Relaxed surfaces of Pb5Ta4O15 (P-3c1)

Miller indices refer to the conventional cell with roughly a = 5.7 Å, c = 23.5 Å. A slab's termination, or an adsorbate's site, needn't be the most stable one. Unless it was free, the lattice is the bulk crystal's, which may come from another functional.

A (0001) slab (30 O, 10 Pb and 8 Ta atoms), relaxed in r2SCAN:
48
Lattice="5.6973 0 0 -2.8487 4.934 0 0 0 39.0616" pbc="T T F"
Pb 2.849 1.645 7.845
O 1.501 0.692 9.259
O 4.347 0.954 9.259
O 2.697 3.288 9.259
Ta 0 0 10.154
Pb 2.849 1.645 11.228
O 0.126 1.613 11.546
O -1.515 4.018 11.546
O 1.388 4.237 11.546
Ta 0 3.289 12.552
Pb 0 0 13.743
O 2.718 0.006 13.748
O 4.333 2.351 13.748
O 1.495 2.577 13.748
Ta 2.849 1.645 14.948
O 4.225 0.713 15.992
O 1.354 0.919 15.992
O 2.968 3.302 15.992
Pb 0 3.289 16.427
Ta 0 0 17.347
O -0.161 1.652 18.257
O 1.498 3.969 18.257
O -1.337 4.247 18.257
Pb 2.849 1.645 18.995
Pb 0 3.289 20.067
O 4.186 0.687 20.805
O 1.35 0.965 20.805
O 3.009 3.282 20.805
Ta 0 0 21.714
Pb 2.849 1.645 22.634
O -0.119 1.632 23.07
O 1.495 4.015 23.07
O -1.376 4.221 23.07
Ta 0 3.289 24.114
Pb 0 0 25.318
O 1.354 2.357 25.314
O -1.484 2.583 25.314
O 0.13 4.928 25.314
Ta 2.849 1.645 26.509
O 1.46 0.697 27.516
O 4.363 0.916 27.516
O 2.722 3.321 27.516
Pb 0 3.289 27.833
Ta 0 0 28.907
O 0.151 1.646 29.802
O -1.499 3.98 29.802
O 1.347 4.242 29.802
Pb 0 3.289 31.217

A (10-10) slab (90 O, 30 Pb and 24 Ta atoms), relaxed in r2SCAN:
144
Lattice="5.6973 0 0 0 23.0915 0 0 0 29.476" pbc="T T F"
O 0.01 5.877 6.917
O 5.688 17.422 6.917
O 2.886 10.278 7.95
O 2.812 21.823 7.95
Pb 5.411 3.446 8.042
Pb 5.098 11.022 7.991
Pb 0.286 14.992 8.042
Pb 0.599 22.567 7.991
Ta 5.672 6.86 8.405
Ta 0.025 18.406 8.405
O 3.201 3.714 8.476
O 2.496 15.259 8.476
O 1.475 1.363 8.716
O 4.091 7.783 8.682
O 4.223 12.909 8.716
O 1.607 19.329 8.682
O 1.44 7.954 8.826
O 4.257 19.5 8.826
O 4.416 1.324 9.025
O 1.281 12.87 9.025
Ta 2.855 9.299 9.472
Ta 2.842 20.845 9.472
Ta 2.85 2.186 9.645
Ta 2.848 13.732 9.645
O 5.648 5.493 9.7
O 0.05 17.039 9.7
Pb 2.885 5.541 10.049
Pb 2.812 17.087 10.049
O 4.511 10.132 10.091
O 1.187 21.678 10.091
O 1.496 3.5 10.646
O 1.587 10.21 10.562
O 4.202 15.046 10.646
O 4.11 21.755 10.562
O 4.349 3.412 10.862
O 1.348 14.958 10.862
Pb 5.291 0.627 11.154
Pb 0.406 12.173 11.154
O 2.899 1.232 11.393
O 3.026 7.992 11.405
Pb 0.074 8.557 11.405
O 2.798 12.778 11.393
O 2.671 19.538 11.405
Pb 5.623 20.103 11.405
Ta 0.065 4.48 11.603
Ta 5.632 16.026 11.603
O 1.495 5.771 12.185
O 4.202 17.316 12.185
O 4.354 5.725 12.279
O 1.343 17.27 12.279
O 5.544 10.244 12.967
Pb 3.097 10.999 13.026
O 0.154 21.79 12.967
Pb 2.6 22.545 13.026
Pb 2.932 3.001 13.063
Ta 2.94 7.02 13.069
Pb 2.765 14.547 13.063
Ta 2.757 18.566 13.069
O 0.189 3.529 13.239
O 5.508 15.074 13.239
O 1.434 8.043 13.772
O 4.264 19.589 13.772
O 4.388 1.276 13.882
O 1.31 12.822 13.882
O 4.328 7.992 13.962
O 1.369 19.538 13.962
O 1.559 1.237 14.09
O 4.139 12.783 14.09
Pb 0.261 5.773 14.738
O 2.74 5.773 14.738
Ta 0.067 9.404 14.67
O 2.957 17.319 14.738
Pb 5.436 17.319 14.738
Ta 5.63 20.95 14.67
Ta 0.067 2.142 14.806
Ta 5.63 13.687 14.806
O 1.559 10.309 15.386
O 4.139 21.855 15.386
O 4.328 3.554 15.514
O 1.369 15.1 15.514
O 4.388 10.27 15.594
O 1.31 21.815 15.594
O 1.434 3.503 15.704
O 4.264 15.049 15.704
O 0.189 8.017 16.237
O 5.508 19.563 16.237
Ta 2.94 4.525 16.407
Pb 2.932 8.544 16.413
Ta 2.757 16.071 16.407
Pb 2.765 20.09 16.413
Pb 3.097 0.547 16.45
O 5.544 1.301 16.509
Pb 2.6 12.092 16.45
O 0.154 12.847 16.509
O 4.354 5.821 17.197
O 1.343 17.367 17.197
O 1.495 5.775 17.291
O 4.202 17.321 17.291
Ta 0.065 7.066 17.873
Ta 5.632 18.612 17.873
Pb 0.074 2.989 18.071
O 3.026 3.553 18.071
O 2.899 10.314 18.083
Pb 5.623 14.535 18.071
O 2.671 15.099 18.071
O 2.798 21.86 18.083
Pb 5.291 10.919 18.322
Pb 0.406 22.465 18.322
O 4.349 8.134 18.614
O 1.348 19.679 18.614
O 1.496 8.045 18.83
O 4.202 19.591 18.83
O 1.587 1.336 18.914
O 4.11 12.882 18.914
O 4.511 1.413 19.385
Pb 2.885 6.005 19.427
O 1.187 12.959 19.385
Pb 2.812 17.551 19.427
O 5.648 6.053 19.776
Ta 2.85 9.359 19.831
O 0.05 17.599 19.776
Ta 2.848 20.905 19.831
Ta 2.855 2.246 20.004
Ta 2.842 13.792 20.004
O 4.416 10.222 20.451
O 1.281 21.767 20.451
O 1.44 3.592 20.65
O 4.257 15.138 20.65
O 4.091 3.763 20.794
O 1.475 10.183 20.76
O 1.607 15.308 20.794
O 4.223 21.729 20.76
O 3.201 7.832 21
O 2.496 19.378 21
Ta 5.672 4.685 21.071
Ta 0.025 16.231 21.071
Pb 5.411 8.099 21.434
Pb 0.286 19.645 21.434
Pb 5.098 0.524 21.485
O 2.886 1.268 21.526
Pb 0.599 12.07 21.485
O 2.812 12.814 21.526
O 0.01 5.669 22.559
O 5.688 17.215 22.559

A (10-10) slab (150 O, 50 Pb and 40 Ta atoms), relaxed in r2SCAN:
240
Lattice="5.6973 0 0 0 23.0915 0 0 0 39.3441" pbc="T T F"
O 5.692 5.881 6.896
O 0.005 17.427 6.896
O 2.934 10.288 7.932
O 2.764 21.834 7.932
Pb 5.432 3.445 8.034
Pb 5.199 11.027 8.048
Pb 0.265 14.991 8.034
Pb 0.499 22.572 8.048
O 3.208 3.687 8.433
Ta 0.008 6.854 8.391
O 2.489 15.233 8.433
Ta 5.69 18.4 8.391
O 1.472 1.357 8.68
O 4.148 7.807 8.709
O 4.225 12.903 8.68
O 1.549 19.352 8.709
O 1.495 7.931 8.778
O 4.203 19.477 8.778
O 4.426 1.291 9.008
O 1.271 12.836 9.008
Ta 2.865 9.304 9.435
Ta 2.832 20.85 9.435
Ta 2.852 2.164 9.606
Ta 2.845 13.71 9.606
O 0.019 5.474 9.671
O 5.678 17.02 9.671
Pb 2.897 5.485 10.008
Pb 2.8 17.03 10.008
O 4.49 10.144 10.137
O 1.207 21.69 10.137
O 1.566 10.194 10.508
O 4.132 21.74 10.508
O 1.556 3.492 10.634
O 4.142 15.038 10.634
O 4.406 3.386 10.797
O 1.292 14.931 10.797
Pb 5.249 0.636 11.2
Pb 0.449 12.181 11.2
O 2.906 1.206 11.357
O 3.05 8.016 11.44
Pb 0.046 8.55 11.377
O 2.792 12.752 11.357
O 2.648 19.562 11.44
Pb 5.651 20.095 11.377
Ta 0.069 4.46 11.596
Ta 5.628 16.005 11.596
O 1.571 5.736 12.163
O 4.411 5.716 12.229
O 1.286 17.262 12.229
O 4.126 17.281 12.163
Pb 3.174 10.936 12.929
Pb 2.524 22.482 12.929
Ta 2.894 6.983 13.028
O 5.571 10.155 12.986
Ta 2.803 18.529 13.028
O 0.126 21.701 12.986
Pb 2.875 2.955 13.052
Pb 2.822 14.5 13.052
O 0.182 3.488 13.201
O 5.515 15.034 13.201
O 1.493 7.982 13.849
O 4.204 19.528 13.849
O 4.352 1.219 13.856
O 1.345 12.764 13.856
O 1.526 1.205 13.989
O 4.384 7.878 13.974
O 4.171 12.751 13.989
O 1.314 19.424 13.974
O 2.978 5.683 14.72
Ta 0.042 9.308 14.713
O 2.719 17.228 14.72
Ta 5.656 20.854 14.713
Ta 0.018 2.095 14.783
Pb 5.573 5.791 14.826
Ta 5.679 13.641 14.783
Pb 0.125 17.336 14.826
O 1.513 10.232 15.442
O 4.185 21.777 15.442
O 4.33 10.229 15.53
O 1.368 21.774 15.53
O 1.511 3.421 15.646
O 4.401 3.478 15.575
O 1.296 15.024 15.575
O 4.187 14.967 15.646
Pb 2.916 0.463 16.286
Ta 2.861 4.548 16.348
O 0.167 7.975 16.332
Pb 2.782 12.009 16.286
Ta 2.836 16.093 16.348
O 5.531 19.521 16.332
O 5.67 1.182 16.425
Pb 2.846 8.411 16.399
O 0.028 12.728 16.425
Pb 2.851 19.957 16.399
O 4.46 5.742 17.133
O 1.238 17.288 17.133
O 1.594 5.748 17.244
O 4.103 17.294 17.244
Pb 5.648 3.085 18.009
Ta 0.035 6.945 18.029
O 2.898 10.232 17.981
Pb 0.049 14.631 18.009
Ta 5.662 18.491 18.029
O 2.799 21.777 17.981
O 3.035 3.534 18.08
Pb 5.577 10.969 18.078
O 2.662 15.08 18.08
Pb 0.121 22.515 18.078
O 1.482 1.244 18.83
O 4.367 8.014 18.794
O 4.215 12.789 18.83
O 1.33 19.56 18.794
O 1.548 7.976 18.855
O 4.15 19.522 18.855
O 4.373 1.258 18.952
O 1.324 12.804 18.952
Ta 2.862 2.182 19.659
O 0.129 5.773 19.672
Pb 2.769 5.773 19.672
Ta 2.862 9.364 19.685
Ta 2.835 13.728 19.659
Pb 2.929 17.319 19.672
O 5.568 17.319 19.672
Ta 2.835 20.91 19.685
O 4.373 10.288 20.392
O 1.324 21.833 20.392
O 4.367 3.532 20.55
O 1.548 3.57 20.489
O 1.482 10.302 20.514
O 1.33 15.078 20.55
O 4.15 15.115 20.489
O 4.215 21.848 20.514
Pb 5.577 0.577 21.266
Ta 0.035 4.601 21.315
O 3.035 8.012 21.264
Pb 5.648 8.461 21.335
Pb 0.121 12.122 21.266
Ta 5.662 16.146 21.315
O 2.662 19.557 21.264
Pb 0.049 20.006 21.335
O 2.898 1.314 21.363
O 2.799 12.86 21.363
O 1.594 5.797 22.1
O 4.103 17.343 22.1
O 4.46 5.803 22.211
O 1.238 17.349 22.211
Pb 2.846 3.135 22.945
O 5.67 10.364 22.919
Pb 2.851 14.68 22.945
O 0.028 21.909 22.919
O 0.167 3.571 23.012
Ta 2.861 6.998 22.996
O 5.531 15.116 23.012
Ta 2.836 18.544 22.996
Pb 2.916 11.082 23.058
Pb 2.782 22.628 23.058
O 1.511 8.125 23.699
O 4.187 19.67 23.699
O 4.33 1.317 23.814
O 4.401 8.067 23.769
O 1.368 12.863 23.814
O 1.296 19.613 23.769
O 1.513 1.314 23.902
O 4.185 12.86 23.902
Pb 5.573 5.755 24.518
Pb 0.125 17.301 24.518
Ta 0.042 2.238 24.631
O 2.978 5.863 24.624
Ta 0.018 9.45 24.561
Ta 5.656 13.783 24.631
O 2.719 17.409 24.624
Ta 5.679 20.996 24.561
O 4.384 3.667 25.37
O 1.526 10.34 25.355
O 1.314 15.213 25.37
O 4.171 21.886 25.355
O 1.493 3.564 25.495
O 4.352 10.327 25.488
O 4.204 15.109 25.495
O 1.345 21.873 25.488
O 0.182 8.058 26.143
O 5.515 19.603 26.143
Ta 2.894 4.563 26.316
Pb 2.875 8.591 26.292
Ta 2.803 16.109 26.316
Pb 2.822 20.137 26.292
Pb 3.174 0.609 26.415
O 5.571 1.391 26.358
Pb 2.524 12.155 26.415
O 0.126 12.937 26.358
O 4.411 5.83 27.115
O 1.286 17.375 27.115
O 1.571 5.81 27.181
O 4.126 17.356 27.181
Ta 0.069 7.086 27.748
Ta 5.628 18.632 27.748
O 3.05 3.53 27.904
O 2.648 15.075 27.904
Pb 0.046 2.996 27.967
O 2.906 10.339 27.987
Pb 5.651 14.542 27.967
O 2.792 21.885 27.987
Pb 5.249 10.91 28.144
Pb 0.449 22.456 28.144
O 4.406 8.16 28.547
O 1.292 19.706 28.547
O 1.556 8.054 28.71
O 4.142 19.6 28.71
O 1.566 1.352 28.836
O 4.132 12.897 28.836
O 4.49 1.401 29.208
O 1.207 12.947 29.208
Pb 2.897 6.061 29.336
Pb 2.8 17.607 29.336
O 0.019 6.072 29.673
Ta 2.852 9.382 29.738
O 5.678 17.617 29.673
Ta 2.845 20.928 29.738
Ta 2.865 2.242 29.909
Ta 2.832 13.787 29.909
O 4.426 10.255 30.336
O 1.271 21.801 30.336
O 1.495 3.614 30.566
O 4.148 3.739 30.635
O 4.203 15.16 30.566
O 1.549 15.285 30.635
O 1.472 10.188 30.664
O 4.225 21.734 30.664
O 3.208 7.859 30.911
O 2.489 19.405 30.911
Ta 0.008 4.691 30.953
Ta 5.69 16.237 30.953
Pb 5.199 0.519 31.296
Pb 5.432 8.101 31.31
Pb 0.499 12.065 31.296
Pb 0.265 19.647 31.31
O 2.934 1.257 31.412
O 2.764 12.803 31.412
O 5.692 5.664 32.448
O 0.005 17.21 32.448

A (01-12) slab (90 O, 30 Pb and 24 Ta atoms), relaxed in r2SCAN with the first 48 atoms held:
144
Lattice="5.6973 0 0 0 25.1117 0 0 0 28.0478" pbc="T T F"
Pb 0 10.348 11.987
Pb 2.849 22.904 11.987
O 2.967 9.939 12.146
O 5.579 22.495 12.146
O 1.499 2.731 12.403
O 1.35 15.286 12.403
Pb 0 0.801 12.49
Pb 2.849 13.356 12.49
O 4.36 2.841 12.661
O 4.186 15.397 12.661
O 3.011 0.118 12.774
O 5.535 12.674 12.774
Ta 2.849 3.947 12.934
Ta 0 16.503 12.934
O 1.378 5.476 13.055
O 1.471 18.032 13.055
O 4.201 5.557 13.244
O 4.345 18.113 13.244
Ta 0 6.806 13.501
Ta 2.849 19.362 13.501
O 1.49 8.172 13.688
O 1.359 20.728 13.688
O 4.338 8.261 13.896
O 4.208 20.817 13.896
Ta 2.849 9.627 14.084
Ta 0 22.183 14.084
O 1.352 10.877 14.341
O 1.497 23.433 14.341
O 4.227 10.957 14.529
O 4.319 23.513 14.529
Ta 0 12.486 14.65
Ta 2.849 25.042 14.65
O 2.687 3.759 14.811
O 0.162 16.315 14.811
O 1.337 1.037 14.923
O 1.512 13.593 14.923
Pb 0 3.077 15.094
Pb 2.849 15.633 15.094
O 4.198 1.147 15.181
O 4.348 13.703 15.181
O 0.119 6.495 15.439
O 2.73 19.051 15.439
Pb 2.849 6.086 15.597
Pb 0 18.641 15.597
Pb 0 9.186 16.061
O 2.718 9.186 16.061
O 0.131 21.742 16.061
Pb 2.849 21.742 16.061
O 4.87 1.154 7.41
O 3.675 13.71 7.41
Pb 2.46 8.304 7.548
Pb 0.389 20.86 7.548
Pb 5.027 11.982 7.67
Pb 3.519 24.538 7.67
O 0.238 8.392 7.758
O 2.61 20.948 7.758
O 2.62 10.51 8.16
O 0.229 23.066 8.16
O 1.857 1.062 8.264
O 1.497 3.821 8.331
O 0.991 13.617 8.264
O 1.351 16.377 8.331
Ta 0.339 2.174 8.419
Ta 2.51 14.729 8.419
O 4.349 3.629 8.617
O 4.197 16.185 8.617
O 4.334 6.294 8.99
O 4.212 18.85 8.99
Ta 2.985 4.822 9.052
Ta 5.561 17.378 9.052
O 1.658 6.493 9.179
O 1.191 19.049 9.179
Ta 5.632 7.674 9.449
Ta 2.914 20.23 9.449
O 4.139 8.888 9.882
O 4.407 21.444 9.882
Ta 2.801 10.522 10.012
O 4.387 11.68 10.011
Ta 0.048 23.078 10.012
O 4.159 24.236 10.011
O 1.382 9.043 10.142
O 1.466 21.598 10.142
O 0.059 1.877 10.219
O 2.789 14.433 10.219
Pb 2.8 1.108 10.517
Pb 0.048 13.664 10.517
O 1.564 11.808 10.679
O 1.285 24.364 10.679
O 2.916 4.517 10.875
O 5.63 17.073 10.875
Pb 0.015 4.221 11.163
Pb 2.834 16.777 11.163
O 5.66 7.187 11.506
Pb 2.714 7.433 11.454
O 2.886 19.743 11.506
Pb 0.134 19.989 11.454
Pb 2.845 12.226 16.462
Pb 0.004 24.782 16.462
O 0.121 11.904 16.726
O 2.728 24.46 16.726
O 4.445 4.598 16.89
O 4.101 17.153 16.89
Pb 2.879 2.742 17.058
Pb 5.667 15.298 17.058
O 0.135 2.082 17.323
O 2.714 14.638 17.323
O 1.608 4.825 17.452
O 1.241 17.38 17.452
Ta 5.656 5.88 17.56
O 4.137 7.285 17.603
Ta 2.89 18.435 17.56
O 4.409 19.841 17.603
O 1.251 7.629 17.841
O 1.597 20.184 17.841
Ta 2.874 8.72 18.019
Ta 5.672 21.275 18.019
O 4.551 9.912 18.077
O 3.995 22.468 18.077
O 1.69 10.302 18.501
O 1.158 22.858 18.501
Ta 0.13 11.623 18.702
Ta 2.719 24.179 18.702
O 4.457 0.071 19.065
O 1.453 0.351 19.146
Ta 5.469 1.844 19.112
O 4.089 12.626 19.065
O 1.396 12.907 19.146
Ta 3.077 14.4 19.112
O 3.907 2.814 19.26
O 4.639 15.37 19.26
O 5.613 5.738 19.394
O 2.933 18.294 19.394
Pb 2.104 4.679 19.836
Pb 0.745 17.234 19.836
Pb 5.549 8.402 19.944
O 3.194 8.604 19.945
Pb 2.997 20.958 19.944
O 5.352 21.16 19.945
O 0.911 2.877 20.138
O 1.938 15.433 20.138
O 5.429 10.75 20.402
O 3.117 23.306 20.402
Pb 3.083 10.929 20.507
Pb 5.463 23.485 20.507

A (01-12) slab (90 O, 30 Pb and 24 Ta atoms), relaxed in r2SCAN with the first 52 atoms held:
144
Lattice="5.6973 0 0 0 25.1117 0 0 0 28.2539" pbc="T T F"
O 0.119 11.878 11.73
O 2.73 24.434 11.73
O 4.348 4.67 11.987
O 4.198 17.225 11.987
Pb 2.849 2.74 12.074
Pb 0 15.295 12.074
O 1.512 4.78 12.245
O 1.337 17.336 12.245
O 0.162 2.057 12.358
O 2.687 14.613 12.358
Ta 0 5.886 12.518
Ta 2.849 18.442 12.518
O 4.227 7.415 12.639
O 4.319 19.971 12.639
O 1.352 7.496 12.828
O 1.497 20.052 12.828
Ta 2.849 8.745 13.085
Ta 0 21.301 13.085
O 4.338 10.111 13.272
O 4.208 22.667 13.272
O 1.49 10.2 13.48
O 1.359 22.756 13.48
Ta 0 11.566 13.668
Ta 2.849 24.122 13.668
O 4.345 0.26 13.925
O 4.201 12.816 13.925
O 1.471 0.34 14.113
O 1.378 12.896 14.113
Ta 0 1.869 14.234
Ta 2.849 14.425 14.234
O 5.535 5.698 14.395
O 3.011 18.254 14.395
O 4.186 2.976 14.507
O 4.36 15.532 14.507
Pb 2.849 5.016 14.678
Pb 0 17.572 14.678
O 1.35 3.086 14.765
O 1.499 15.642 14.765
O 2.967 8.434 15.023
O 5.579 20.99 15.023
Pb 0 8.024 15.181
Pb 2.849 20.58 15.181
Pb 2.849 11.125 15.645
O 5.567 11.125 15.645
Pb 0 23.681 15.645
O 2.979 23.681 15.645
Pb 2.849 1.67 16.108
Pb 0 14.226 16.108
O 5.579 1.261 16.267
O 2.967 13.817 16.267
O 1.499 6.608 16.524
O 1.35 19.164 16.524
O 2.124 3.322 6.806
O 0.725 15.878 6.806
Pb 0.909 1.518 7.018
Pb 1.94 14.074 7.018
O 2.945 0.287 7.568
O 5.601 12.843 7.568
O 4.779 3.126 7.767
O 4.42 5.881 7.803
O 3.767 15.682 7.767
O 4.126 18.437 7.803
Ta 3.295 4.245 7.899
Ta 5.251 16.801 7.899
O 1.549 5.713 8.197
O 1.3 18.269 8.197
Ta 0.176 6.868 8.623
O 1.415 8.411 8.571
Ta 2.673 19.424 8.623
O 1.434 20.967 8.571
O 4.282 8.391 8.828
O 4.264 20.947 8.828
Ta 2.862 9.568 9.251
Ta 0.019 12.513 9.321
Ta 5.684 22.124 9.251
Ta 2.83 25.069 9.321
O 1.373 10.96 9.384
O 4.184 11.038 9.427
O 1.476 23.516 9.384
O 4.362 23.594 9.427
O 1.274 1.13 9.548
O 1.575 13.686 9.548
O 2.97 3.904 9.703
O 5.576 16.459 9.703
Pb 5.614 3.036 9.995
Pb 2.932 15.591 9.995
O 4.083 1.196 10.177
O 4.463 13.751 10.177
O 0.074 6.496 10.441
O 2.775 19.052 10.441
Pb 2.869 6.079 10.705
Pb 5.677 18.635 10.705
Pb 0.006 9.584 11.02
Pb 2.842 22.139 11.02
O 2.732 9.19 11.067
O 0.117 21.746 11.067
Pb 2.915 12.416 11.379
Pb 5.631 24.972 11.379
Pb 5.693 4.691 16.671
Pb 2.853 17.247 16.671
O 3.019 3.969 16.999
O 4.4 6.866 16.993
O 5.527 16.525 16.999
O 4.146 19.421 16.993
Ta 2.706 7.92 17.097
O 1.264 9.28 17.093
Ta 0.143 20.476 17.097
O 1.585 21.835 17.093
O 4.058 9.621 17.424
O 4.488 22.177 17.424
Ta 5.626 10.722 17.642
Ta 2.92 23.278 17.642
O 1.728 11.832 17.749
O 1.121 24.387 17.749
O 4.517 12.31 18.104
O 4.029 24.866 18.104
Ta 0.014 0.957 18.217
Ta 2.834 13.513 18.217
O 1.678 1.99 18.337
O 1.171 14.546 18.337
O 4.578 2.435 18.841
O 3.968 14.991 18.841
Ta 2.739 3.837 18.902
Ta 0.109 16.393 18.902
O 1.092 4.747 19.037
O 2.744 7.815 18.973
O 1.756 17.302 19.037
O 0.105 20.371 18.973
Pb 4.939 7.125 19.228
Pb 3.607 19.681 19.228
O 0.299 10.296 19.458
O 2.55 22.852 19.458
O 4.021 5.066 19.555
Pb 2.551 10.423 19.614
O 4.524 17.622 19.555
Pb 0.298 22.979 19.614
O 0.38 0.345 20.055
O 2.469 12.901 20.055
Pb 2.666 0.722 20.257
Pb 0.183 13.278 20.257
O 2.446 2.935 20.621
Pb 5.634 3.554 20.599
O 0.403 15.491 20.621
Pb 2.912 16.109 20.599

A (01-11) slab (90 O, 30 Pb and 24 Ta atoms), relaxed in r2SCAN:
144
Lattice="5.6973 0 0 -2.8487 23.6128 0 0 0 29.2877" pbc="T T F"
O 3.154 19.991 6.979
O 2.784 3.956 7.057
Pb -0.091 15.247 7.681
O 1.256 22.28 7.715
Pb 3.12 0.701 7.783
O 2.457 15.743 7.777
Ta 2.841 21.389 8.071
O 4.416 6.281 8.187
Pb -0.751 11.457 8.15
Ta 2.86 5.212 8.291
O 2.769 10.748 8.265
O 1.342 6.324 8.367
O 4.046 13.483 8.38
Pb 2.752 17.938 8.425
O -1.421 22.519 8.402
O 4.987 1.311 8.778
O 0.453 17.952 8.779
O 1.078 13.611 8.868
Ta 2.682 14.514 9.238
Ta -0.074 7.392 9.311
Pb -0.109 3.276 9.584
O 4.209 8.628 9.565
O 1.3 8.717 9.661
O -1.178 15.885 9.692
Pb -0.054 20.917 9.741
O 2.609 20.567 9.771
O 2.994 4.284 9.93
Ta 2.73 10.105 9.964
O 1.563 15.964 10.292
O -1.303 11.181 10.417
Ta 0.041 17.209 10.459
Pb 5.57 0.153 10.625
O 1.504 2.12 10.85
O 0.317 22.946 10.81
O -0.13 6.561 10.935
O 1.533 11.253 10.875
O -1.469 18.475 10.926
Pb -0.154 13.242 11.124
O 3.114 13.934 11.091
O 4.422 2.241 11.33
O 1.392 18.552 11.302
Pb 2.826 6.651 11.38
Ta 2.801 3.158 11.725
Ta 2.871 19.749 11.745
Pb -0.04 9.784 11.94
O -1.25 20.985 11.992
O 2.927 9.205 12.071
O 1.34 4.634 12.201
Pb 2.847 16.001 12.341
O 4.119 4.724 12.409
O 1.587 21.066 12.354
O -0.125 16.568 12.462
Ta 0.041 22.513 12.631
Ta -0.033 5.782 12.964
Pb 2.732 12.512 13.032
O -0.216 11.731 13.239
O -1.445 23.549 13.151
O 1.422 7.161 13.254
O 4.231 0.001 13.423
O 4.253 7.195 13.406
O 1.36 14.409 13.402
O 2.632 2.592 13.516
Pb 0.017 18.797 13.489
O 3.079 19.028 13.514
Pb 0.006 1.903 13.683
O -1.491 14.404 13.778
Ta 2.819 8.625 13.889
Ta -0.002 15.438 14.197
O 1.317 9.712 14.392
Pb 2.872 22.023 14.455
O 4.191 9.718 14.627
O -0.066 21.559 14.556
O 0.066 5.147 14.732
O 1.506 16.988 14.661
Pb 2.825 4.683 14.833
O -1.317 16.994 14.896
Ta 0.002 11.267 15.091
Ta 2.878 18.081 15.399
O 1.491 12.302 15.51
Pb 2.842 1.19 15.605
O 0.216 0.501 15.771
O 2.618 7.677 15.774
Pb -0.017 7.909 15.798
O 4.315 3.092 15.864
O -1.36 12.296 15.886
O 1.444 19.51 15.882
O 0.216 14.975 16.048
O -1.422 19.545 16.033
O 1.445 3.156 16.137
Pb 2.966 14.193 16.256
Ta 0.033 20.924 16.323
Ta -0.041 4.193 16.657
O 0.125 10.138 16.825
O 4.11 5.64 16.933
Pb 2.85 10.705 16.947
O 1.578 21.981 16.878
O -1.34 22.071 17.086
O 2.77 17.501 17.216
O 1.25 5.721 17.296
Pb 0.04 16.922 17.347
Ta 2.826 6.957 17.543
Ta -2.801 23.548 17.563
Pb 2.871 20.055 17.908
O 4.124 0.852 17.958
O 4.306 8.154 17.986
O 2.583 12.772 18.197
Pb 0.154 13.464 18.164
O 1.345 0.973 18.438
O 1.469 8.231 18.362
O -1.533 15.453 18.413
O 0.13 20.145 18.353
O -0.317 3.76 18.478
Pb 2.976 2.94 18.663
Ta -0.041 9.497 18.828
O 1.303 15.525 18.871
O 4.134 10.742 18.995
Ta 2.967 16.601 19.324
O 2.703 22.421 19.357
Pb 0.054 5.789 19.547
O 3.088 6.138 19.517
O 1.178 10.82 19.596
O -1.3 17.989 19.626
O 1.488 18.077 19.723
Pb 0.109 23.429 19.703
Ta 3.016 12.192 20.049
Ta 0.074 19.314 19.977
O -1.078 13.095 20.42
O 3.559 1.782 20.51
O -0.453 8.753 20.508
O 1.421 4.187 20.886
Pb 2.945 8.768 20.863
O 1.651 13.222 20.907
O -1.342 20.381 20.92
O 2.928 15.957 21.023
Ta 2.838 21.493 20.997
Pb 0.751 15.249 21.137
O 1.282 20.425 21.101
Ta 2.856 5.317 21.217
Pb -0.272 2.392 21.505
O 3.24 10.963 21.511
O 4.442 4.425 21.573
Pb 0.091 11.458 21.606
O 2.913 22.749 22.231
O 2.543 6.714 22.308
